Relaxed surfaces of ZrO2 (P42/mnm)

Miller indices refer to the conventional cell with roughly a = 4.8 Å, c = 3.3 Å. A slab's termination, or an adsorbate's site, needn't be the most stable one. Unless it was free, the lattice is the bulk crystal's, which may come from another functional.

A (101) slab (20 O and 10 Zr atoms), relaxed in r2SCAN:
30
Lattice="4.8679 0 0 0 5.857 0 0 0 27.4834" pbc="T T F"
O 3.847 0.156 7.576
O 3.455 3.085 7.576
Zr 4.679 1.734 8.404
Zr 2.623 4.663 8.404
O 1.502 0.604 9.132
O 0.932 3.533 9.132
O 3.93 1.919 10.253
O 3.372 4.848 10.253
Zr 2.363 0.718 11.012
Zr 0.071 3.647 11.012
O 1.501 2.406 11.857
O 0.933 5.334 11.857
O 3.354 0.797 12.913
O 3.948 3.726 12.913
Zr 2.434 2.505 13.742
Zr 0 5.434 13.742
O 0.92 1.284 14.571
O 1.514 4.213 14.571
O 3.367 2.605 15.626
O 3.935 5.533 15.626
Zr 4.797 1.364 16.472
Zr 2.505 4.292 16.472
O 1.496 0.163 17.23
O 0.938 3.091 17.23
O 3.935 1.478 18.352
O 3.366 4.406 18.352
Zr 2.245 0.348 19.08
Zr 0.189 3.276 19.08
O 1.413 1.926 19.907
O 1.021 4.854 19.907

A (211) slab (24 O and 12 Zr atoms), relaxed in r2SCAN:
36
Lattice="5.857 0 0 2.2346 7.2806 0 0 0 25.1564" pbc="T T F"
O 1.893 2.225 7.304
Zr 1.077 0.541 8.079
O 5.113 1.44 8.107
O 4.87 6.539 8.236
Zr 2.134 3.891 8.332
O 2.035 5.944 8.256
O 6.295 4.048 9.295
Zr 6.192 6.193 9.602
O 3.44 3.607 9.75
Zr 5.1 2.318 9.855
O 1.08 1.21 9.973
O 3.939 0.77 10.541
O 4.622 6 11.09
O 7.577 5.642 11.454
Zr 2.212 0.702 11.748
O 5.077 3.188 11.824
Zr 3.421 4.448 11.824
O 2.163 2.776 12.244
O 0.495 0.779 12.912
O 3.438 0.367 13.333
Zr 7.329 6.389 13.333
Zr 6.303 2.854 13.409
O 3.172 5.194 13.703
O 6.127 4.837 14.066
O 4.576 2.785 14.615
O 1.578 2.346 15.184
Zr 3.415 1.238 15.301
O 7.31 7.229 15.407
Zr 4.558 4.643 15.555
O 4.455 6.788 15.861
Zr 2.759 6.945 16.824
O 5.88 4.298 16.921
O 2.858 4.892 16.9
O 3.402 2.116 17.049
Zr 1.581 3.015 17.077
O 0.764 1.33 17.852
